Relaxed structures from a DFT study of Rh(C2H4)F5 adsorbed on Rh(111)

They can include metastable forms and reference structures, such as a clean host or a free molecule. Learned potentials proposed many of the starting structures, and made any amorphous part.

A slab (C2F5H4Rh65), relaxed in rev-vdW-DF2 with the first 32 atoms held:
76
Lattice="10.7803 0 0 -5.3901 9.336 0 0 0 25" pbc="T T F"
Rh 0 1.556 6
Rh 2.695 1.556 6
Rh 5.39 1.556 6
Rh 8.085 1.556 6
Rh -1.347 3.89 6
Rh 1.347 3.89 6
Rh 4.043 3.89 6
Rh 6.738 3.89 6
Rh -2.695 6.224 6
Rh 0 6.224 6
Rh 2.695 6.224 6
Rh 5.39 6.224 6
Rh -4.043 8.558 6
Rh -1.348 8.558 6
Rh 1.348 8.558 6
Rh 4.043 8.558 6
Rh 1.347 0.778 8.2
Rh 4.043 0.778 8.2
Rh 6.738 0.778 8.2
Rh 9.433 0.778 8.2
Rh 0 3.112 8.2
Rh 2.695 3.112 8.2
Rh 5.39 3.112 8.2
Rh 8.085 3.112 8.2
Rh -1.347 5.446 8.2
Rh 1.347 5.446 8.2
Rh 4.043 5.446 8.2
Rh 6.738 5.446 8.2
Rh -2.695 7.78 8.2
Rh 0 7.78 8.2
Rh 2.695 7.78 8.2
Rh 5.39 7.78 8.2
Rh 2.685 0.004 10.36
Rh 5.388 0.002 10.36
Rh 8.085 0.008 10.394
Rh 10.766 0.008 10.398
Rh 1.331 2.332 10.374
Rh 4.037 2.337 10.356
Rh 6.742 2.332 10.374
Rh 9.425 2.328 10.398
Rh -0.009 4.667 10.36
Rh 2.688 4.672 10.357
Rh 5.386 4.672 10.357
Rh 8.082 4.668 10.361
Rh -1.353 7.005 10.361
Rh 1.343 7.009 10.36
Rh 4.037 7.018 10.377
Rh 6.73 7.009 10.36
Rh 2.705 1.562 12.519
Rh 5.36 1.564 12.52
Rh -1.356 3.924 12.525
Rh 1.348 3.907 12.52
Rh 4.032 3.896 12.523
Rh 6.717 3.912 12.521
Rh -2.701 6.229 12.526
Rh -0.009 6.228 12.527
Rh 2.681 6.215 12.52
Rh 5.39 6.214 12.521
Rh -4.021 8.544 12.522
Rh 1.312 8.546 12.522
Rh -1.356 8.56 12.526
Rh 0.016 1.568 12.569
Rh 8.056 1.572 12.562
Rh 4.039 8.541 12.575
F 0.081 1.601 14.645
F 7.929 1.555 14.601
F 3.943 8.495 14.658
Rh 9.414 0.828 15.841
H -4.522 8.721 15.982
F 9.258 2.537 16.682
C 5.475 8.86 16.731
F 8.079 0.057 16.96
H 4.911 7.974 17.026
H 0.724 1.506 17.326
C 0.01 0.695 17.475
H 10.16 0.752 18.362

A slab (C2F5H4Rh65), relaxed in rev-vdW-DF2 with the first 32 atoms held:
76
Lattice="10.7803 0 0 -5.3901 9.336 0 0 0 25" pbc="T T F"
Rh 0 1.556 6
Rh 2.695 1.556 6
Rh 5.39 1.556 6
Rh 8.085 1.556 6
Rh -1.347 3.89 6
Rh 1.347 3.89 6
Rh 4.043 3.89 6
Rh 6.738 3.89 6
Rh -2.695 6.224 6
Rh 0 6.224 6
Rh 2.695 6.224 6
Rh 5.39 6.224 6
Rh -4.043 8.558 6
Rh -1.348 8.558 6
Rh 1.348 8.558 6
Rh 4.043 8.558 6
Rh 1.347 0.778 8.2
Rh 4.043 0.778 8.2
Rh 6.738 0.778 8.2
Rh 9.433 0.778 8.2
Rh 0 3.112 8.2
Rh 2.695 3.112 8.2
Rh 5.39 3.112 8.2
Rh 8.085 3.112 8.2
Rh -1.347 5.446 8.2
Rh 1.347 5.446 8.2
Rh 4.043 5.446 8.2
Rh 6.738 5.446 8.2
Rh -2.695 7.78 8.2
Rh 0 7.78 8.2
Rh 2.695 7.78 8.2
Rh 5.39 7.78 8.2
Rh 2.704 0.008 10.389
Rh 5.389 -0.001 10.425
Rh 10.776 0.003 10.357
Rh 1.362 2.326 10.379
Rh 4.042 2.324 10.386
Rh 6.72 2.328 10.375
Rh 9.425 2.332 10.356
Rh -0.002 4.675 10.355
Rh 2.69 4.672 10.357
Rh 5.383 4.667 10.357
Rh 8.08 4.672 10.354
Rh -4.045 7.009 10.358
Rh -1.352 7.019 10.374
Rh 1.34 7.023 10.381
Rh 4.036 7.006 10.361
Rh 2.673 9.332 10.381
Rh -0.026 1.566 12.52
Rh 8.102 1.579 12.518
Rh -1.356 3.894 12.522
Rh 1.327 3.907 12.519
Rh 4.035 3.924 12.514
Rh 6.741 3.91 12.518
Rh -2.711 6.21 12.518
Rh -0.01 6.196 12.518
Rh 2.701 6.208 12.522
Rh 5.387 6.226 12.524
Rh -4.076 8.549 12.516
Rh 4.06 8.561 12.522
Rh 2.658 1.58 12.575
Rh 5.39 1.59 12.567
Rh -1.374 8.537 12.565
Rh 1.372 8.546 12.578
F 1.517 8.49 14.515
F 2.684 1.606 14.618
F 5.37 1.695 14.631
F -1.469 8.452 14.6
Rh 4.116 0.724 15.899
H 3.817 3.301 16.458
H 6.013 2.203 17.023
C 3.85 2.424 17.11
F -2.178 9.021 17.204
C 5.074 1.813 17.421
H 2.968 2.244 17.727
H 5.143 1.141 18.279

A slab (C2F5H4Rh65), relaxed in rev-vdW-DF2 with the first 32 atoms held:
76
Lattice="10.7803 0 0 -5.3901 9.336 0 0 0 25" pbc="T T F"
Rh 0 1.556 6
Rh 2.695 1.556 6
Rh 5.39 1.556 6
Rh 8.085 1.556 6
Rh -1.347 3.89 6
Rh 1.347 3.89 6
Rh 4.043 3.89 6
Rh 6.738 3.89 6
Rh -2.695 6.224 6
Rh 0 6.224 6
Rh 2.695 6.224 6
Rh 5.39 6.224 6
Rh -4.043 8.558 6
Rh -1.348 8.558 6
Rh 1.348 8.558 6
Rh 4.043 8.558 6
Rh 1.347 0.778 8.2
Rh 4.043 0.778 8.2
Rh 6.738 0.778 8.2
Rh 9.433 0.778 8.2
Rh 0 3.112 8.2
Rh 2.695 3.112 8.2
Rh 5.39 3.112 8.2
Rh 8.085 3.112 8.2
Rh -1.347 5.446 8.2
Rh 1.347 5.446 8.2
Rh 4.043 5.446 8.2
Rh 6.738 5.446 8.2
Rh -2.695 7.78 8.2
Rh 0 7.78 8.2
Rh 2.695 7.78 8.2
Rh 5.39 7.78 8.2
Rh 2.69 0.004 10.357
Rh 5.387 0 10.359
Rh 8.078 0 10.358
Rh 10.774 0.004 10.356
Rh -1.352 2.341 10.36
Rh 1.342 2.348 10.374
Rh 4.034 2.341 10.362
Rh 6.731 2.337 10.361
Rh -2.697 4.67 10.36
Rh 0 4.676 10.394
Rh 2.68 4.676 10.398
Rh 5.379 4.671 10.361
Rh -1.342 6.998 10.376
Rh 1.341 6.996 10.397
Rh 4.026 6.999 10.374
Rh 6.732 7.004 10.357
Rh -0.015 1.545 12.519
Rh 2.695 1.543 12.521
Rh 5.384 1.561 12.526
Rh 8.076 1.559 12.527
Rh -1.384 3.88 12.522
Rh 4.063 3.878 12.527
Rh 6.729 3.892 12.526
Rh -2.723 6.232 12.521
Rh 5.4 6.231 12.521
Rh -4.052 8.563 12.523
Rh -1.366 8.578 12.521
Rh 1.338 8.593 12.519
Rh 4.042 8.575 12.518
Rh 1.342 3.873 12.559
Rh -0.029 6.241 12.577
Rh 2.708 6.239 12.569
F 1.24 3.796 14.598
F 2.741 6.323 14.645
F -0.131 6.21 14.66
Rh 1.355 5.444 15.841
H 1.164 8.098 16.002
F 2.76 4.454 16.677
C 0.93 7.338 16.752
F 0.028 4.662 16.961
H -0.11 7.265 17.074
H 2.991 6.945 17.291
C 1.941 6.707 17.466
H 1.712 6.122 18.357

A slab (C2F5H4Rh65), relaxed in rev-vdW-DF2 with the first 32 atoms held:
76
Lattice="10.7803 0 0 -5.3901 9.336 0 0 0 25" pbc="T T F"
Rh 0 1.556 6
Rh 2.695 1.556 6
Rh 5.39 1.556 6
Rh 8.085 1.556 6
Rh -1.347 3.89 6
Rh 1.347 3.89 6
Rh 4.043 3.89 6
Rh 6.738 3.89 6
Rh -2.695 6.224 6
Rh 0 6.224 6
Rh 2.695 6.224 6
Rh 5.39 6.224 6
Rh -4.043 8.558 6
Rh -1.348 8.558 6
Rh 1.348 8.558 6
Rh 4.043 8.558 6
Rh 1.347 0.778 8.2
Rh 4.043 0.778 8.2
Rh 6.738 0.778 8.2
Rh 9.433 0.778 8.2
Rh 0 3.112 8.2
Rh 2.695 3.112 8.2
Rh 5.39 3.112 8.2
Rh 8.085 3.112 8.2
Rh -1.347 5.446 8.2
Rh 1.347 5.446 8.2
Rh 4.043 5.446 8.2
Rh 6.738 5.446 8.2
Rh -2.695 7.78 8.2
Rh 0 7.78 8.2
Rh 2.695 7.78 8.2
Rh 5.39 7.78 8.2
Rh 1.345 2.332 10.349
Rh -1.354 7.007 10.349
Rh 2.686 0.001 10.351
Rh 8.052 0.019 10.422
Rh 4.055 2.327 10.383
Rh 6.73 2.334 10.375
Rh 9.422 2.331 10.356
Rh -2.701 4.696 10.388
Rh -0.002 4.67 10.352
Rh 2.698 4.672 10.35
Rh 5.386 4.674 10.356
Rh 1.343 7.01 10.358
Rh 4.031 7.025 10.38
Rh 6.728 7.008 10.353
Rh -0.025 9.329 10.413
Rh 5.385 9.319 10.412
Rh 0.021 1.583 12.511
Rh 2.676 1.589 12.517
Rh -1.334 3.903 12.51
Rh 1.347 3.889 12.519
Rh 4.03 3.9 12.521
Rh 6.723 3.917 12.511
Rh -2.706 6.197 12.54
Rh 0.007 6.188 12.505
Rh 2.695 6.192 12.51
Rh 5.366 6.206 12.519
Rh -4.067 8.577 12.539
Rh -1.363 8.564 12.521
Rh 5.369 1.577 12.57
Rh 8.117 1.6 12.571
Rh 1.331 8.503 12.569
Rh 4.052 8.547 12.589
F -2.695 7.793 14.138
F 5.626 1.416 14.658
F 1.005 8.011 14.739
F 3.741 8.727 14.674
F 8.37 2.124 14.758
Rh 7.376 0.403 14.889
C 7.955 0.039 16.99
C 6.759 0.736 16.983
H 5.803 0.217 17.067
H 8.908 0.558 17.102
H 6.742 1.821 17.088
H 2.583 8.287 17.078
